Relaxed structures: Fm-3m Co2FeGa(110) on P21/c Ba3As14(010)

3 cells of Co2FeGa(110) on 1 of Ba3As14(010), with [1-1-2] along [100]; the film is strained by +2.8% and −0.7% in the plane and −1.2% along its normal. The learned potential PET-MAD placed the film on the substrate, for up to three pairs of terminations. DFT then relaxed up to 6 Å on each side of the interface, with the rest of the substrate held and the rest of the film rigid, and the same atoms of each slab alone.

The interface (56 As, 12 Ba, 36 Co, 18 Fe and 18 Ga atoms), relaxed in r2SCAN+rVV10:
140
Lattice="6.8782 0 0 -0.0321 10.0673 0 0 0 53.76" pbc="T T F"
As 1.077 8.619 7.413
As 2.746 7.128 8.361
As 1.454 5.113 8.793
As 6.264 8.39 9.036
Ba 1.793 0.874 9.569
As 6.52 6.113 9.958
As 2.905 8.13 10.607
As 6.079 1.896 11.308
As 0.6 8.009 11.26
Ba 3.466 5.042 11.435
As 3.862 1.777 12.15
As 0.4 3.762 12.434
As 0.667 1.395 13.287
Ba 4.742 8.783 13.468
As 5.676 4.774 13.886
As 4.279 2.815 14.323
As 2.549 6.353 14.368
As 6.004 1.319 15.138
As 0.823 7.849 15.182
As 2.221 9.808 15.619
Ba 1.319 3.749 16.037
As 4.092 6.428 16.219
As 3.797 8.79 17.095
As 0.427 6.801 17.356
As 4.18 3.163 18.124
Ba 0 0 18.173
As 2.666 6.904 18.222
As 6.419 3.266 18.99
As 3.049 1.278 19.252
As 2.754 3.639 20.127
Ba 5.527 6.318 20.309
As 4.625 0.26 20.727
As 6.023 2.218 21.164
As 0.842 8.748 21.209
As 4.297 3.714 21.978
As 2.567 7.252 22.023
As 1.17 5.293 22.46
Ba 2.104 1.285 22.878
As 6.177 8.673 23.06
As 6.472 6.311 23.935
As 2.964 8.3 24.197
As 6.121 1.871 24.964
Ba 3.423 5.034 25.014
As 0.725 8.197 25.063
As 3.882 1.768 25.831
As 0.374 3.756 26.092
As 0.669 1.394 26.968
Ba 4.742 8.783 27.15
As 5.676 4.774 27.567
As 4.279 2.815 28.005
As 2.549 6.353 28.049
As 6.004 1.319 28.819
As 0.823 7.849 28.864
As 2.221 9.808 29.301
Ba 1.321 3.734 29.757
As 4.124 6.456 29.847
As 3.811 8.803 30.737
As 0.465 6.812 31.032
As 2.703 6.941 31.864
Ba 6.766 10.001 31.904
As 4.769 2.586 32.278
As 2.541 1.921 32.643
Ba 5.366 5.639 33.432
As 1.131 3.461 33.948
As 2.121 10.041 34.384
As 5.961 2.118 34.46
As 4.571 9.001 34.609
As 2.116 5.775 34.712
Co 0.987 1.461 36.209
Fe 5.564 0.579 36.396
Co 5.509 3.159 36.449
Fe 0.952 3.984 36.432
Co 3.212 9.86 36.404
Ga 3.282 2.293 36.462
Co 3.291 4.813 36.475
Co 0.892 6.506 36.483
Fe 3.253 7.335 36.479
Co 5.525 8.121 36.513
Ga 0.89 8.967 36.465
Ga 5.546 5.635 36.579
Fe 2.089 0.62 38.42
Co 4.404 1.438 38.42
Ga 6.703 2.256 38.383
Co 2.091 3.135 38.403
Co 2.076 8.158 38.426
Co 6.649 9.838 38.418
Fe 4.387 3.959 38.483
Co 6.696 4.757 38.466
Ga 2.079 5.641 38.459
Co 4.354 6.502 38.47
Fe 6.66 7.311 38.501
Ga 4.355 9.017 38.451
Fe 5.537 0.605 40.436
Co 0.947 1.442 40.406
Ga 3.239 2.283 40.433
Co 5.541 3.106 40.416
Fe 0.949 3.946 40.45
Co 3.23 4.796 40.433
Co 0.936 6.476 40.44
Co 5.503 8.156 40.435
Ga 0.918 8.996 40.439
Co 3.204 9.844 40.417
Ga 5.524 5.63 40.451
Fe 3.216 7.323 40.455
Fe 2.099 0.604 42.427
Co 4.389 1.443 42.427
Ga 6.679 2.282 42.427
Co 2.091 3.121 42.427
Fe 4.381 3.96 42.427
Co 6.671 4.799 42.427
Ga 2.083 5.638 42.427
Co 4.373 6.477 42.427
Fe 6.663 7.316 42.427
Co 2.075 8.155 42.427
Ga 4.365 8.994 42.427
Co 6.655 9.833 42.427
Fe 5.538 0.604 44.402
Co 0.95 1.443 44.402
Ga 3.24 2.282 44.402
Co 5.53 3.121 44.402
Fe 0.942 3.96 44.402
Co 3.232 4.799 44.402
Ga 5.522 5.638 44.402
Co 0.934 6.477 44.402
Fe 3.224 7.316 44.402
Co 5.514 8.155 44.402
Ga 0.926 8.994 44.402
Co 3.216 9.833 44.402
Fe 2.099 0.604 46.377
Co 4.389 1.443 46.377
Ga 6.679 2.282 46.377
Co 2.091 3.121 46.377
Fe 4.381 3.96 46.377
Co 6.671 4.799 46.377
Ga 2.083 5.638 46.377
Co 4.373 6.477 46.377
Fe 6.663 7.316 46.377
Co 2.075 8.155 46.377
Ga 4.365 8.994 46.377
Co 6.655 9.833 46.377

The slab of P21/c Ba3As14(010) alone (56 As and 12 Ba atoms), relaxed in r2SCAN+rVV10:
68
Lattice="6.8782 0 0 -0.0321 10.0673 0 0 0 43.2" pbc="T T F"
As 1.077 8.619 7.426
As 2.746 7.128 8.373
As 1.454 5.113 8.805
As 6.264 8.39 9.049
Ba 1.793 0.874 9.582
As 6.52 6.113 9.97
As 2.905 8.13 10.619
As 6.079 1.896 11.321
As 0.6 8.009 11.272
Ba 3.466 5.042 11.447
As 3.862 1.777 12.162
As 0.4 3.762 12.447
As 0.667 1.395 13.299
Ba 4.742 8.783 13.481
As 5.676 4.774 13.899
As 4.279 2.815 14.336
As 2.549 6.353 14.38
As 6.004 1.319 15.15
As 0.823 7.849 15.195
As 2.221 9.808 15.632
Ba 1.319 3.749 16.049
As 4.092 6.428 16.232
As 3.797 8.79 17.107
As 0.427 6.801 17.368
As 4.18 3.163 18.136
Ba 0 0 18.186
As 2.666 6.904 18.235
As 6.419 3.266 19.003
As 3.049 1.278 19.264
As 2.754 3.639 20.14
Ba 5.527 6.318 20.322
As 4.625 0.26 20.739
As 6.023 2.218 21.176
As 0.842 8.748 21.221
As 4.297 3.714 21.991
As 2.567 7.252 22.035
As 1.17 5.293 22.472
Ba 2.104 1.285 22.89
As 6.177 8.673 23.072
As 6.472 6.311 23.948
As 2.964 8.3 24.209
As 6.121 1.871 24.977
Ba 3.423 5.034 25.026
As 0.725 8.197 25.076
As 3.882 1.768 25.843
As 0.374 3.756 26.105
As 0.669 1.394 26.98
Ba 4.742 8.783 27.162
As 5.676 4.774 27.58
As 4.279 2.815 28.017
As 2.549 6.353 28.062
As 6.004 1.319 28.831
As 0.823 7.849 28.876
As 2.221 9.808 29.313
Ba 1.32 3.737 29.762
As 4.082 6.436 29.915
As 3.777 8.788 30.801
As 0.388 6.805 31.035
Ba 0.014 0.014 31.823
As 4.083 2.978 31.928
As 2.605 6.914 31.887
As 6.379 3.119 32.619
As 3.125 1.081 33.245
Ba 5.19 5.894 33.67
As 2.815 3.345 34.159
As 4.899 0.12 34.49
As 6.2 2.128 34.876
As 4.493 3.561 35.808

The strained slab of Fm-3m Co2FeGa(110) alone (36 Co, 18 Fe and 18 Ga atoms), relaxed in r2SCAN+rVV10:
72
Lattice="6.8782 0 0 -0.0321 10.0673 0 0 0 23.04" pbc="T T F"
Co 0.927 1.369 6.534
Ga 3.208 2.22 6.456
Co 5.489 3.07 6.534
Co 3.209 4.725 6.534
Ga 5.49 5.575 6.456
Co 0.893 6.426 6.534
Co 5.491 8.081 6.534
Ga 0.894 8.931 6.456
Co 3.175 9.782 6.534
Fe 5.506 0.542 6.636
Fe 0.91 3.898 6.636
Fe 3.192 7.253 6.636
Fe 2.067 0.542 8.521
Co 4.352 1.384 8.515
Ga 6.647 2.22 8.535
Co 2.064 3.056 8.515
Fe 4.349 3.898 8.521
Co 6.634 4.739 8.515
Ga 2.051 5.576 8.535
Co 4.346 6.412 8.515
Fe 6.631 7.253 8.521
Co 2.038 8.095 8.515
Ga 4.333 8.931 8.535
Co 6.628 9.768 8.515
Fe 5.506 0.542 10.523
Co 0.919 1.377 10.515
Ga 3.208 2.22 10.521
Co 5.497 3.063 10.515
Fe 0.91 3.898 10.523
Co 3.201 4.733 10.515
Ga 5.49 5.576 10.521
Co 0.901 6.418 10.515
Fe 3.192 7.254 10.523
Co 5.483 8.089 10.515
Ga 0.894 8.931 10.521
Co 3.183 9.774 10.515
Fe 2.067 0.542 12.507
Co 4.357 1.381 12.507
Ga 6.647 2.22 12.507
Co 2.059 3.059 12.507
Fe 4.349 3.898 12.507
Co 6.639 4.737 12.507
Ga 2.051 5.576 12.507
Co 4.341 6.415 12.507
Fe 6.631 7.254 12.507
Co 2.043 8.093 12.507
Ga 4.333 8.932 12.507
Co 6.623 9.771 12.507
Fe 5.506 0.542 14.482
Co 0.918 1.381 14.482
Ga 3.208 2.22 14.482
Co 5.498 3.059 14.482
Fe 0.91 3.898 14.482
Co 3.2 4.737 14.482
Ga 5.49 5.576 14.482
Co 0.902 6.415 14.482
Fe 3.192 7.254 14.482
Co 5.482 8.093 14.482
Ga 0.894 8.932 14.482
Co 3.184 9.771 14.482
Fe 2.067 0.542 16.457
Co 4.357 1.381 16.457
Ga 6.647 2.22 16.457
Co 2.059 3.059 16.457
Fe 4.349 3.898 16.457
Co 6.639 4.737 16.457
Ga 2.051 5.576 16.457
Co 4.341 6.415 16.457
Fe 6.631 7.254 16.457
Co 2.043 8.093 16.457
Ga 4.333 8.932 16.457
Co 6.623 9.771 16.457
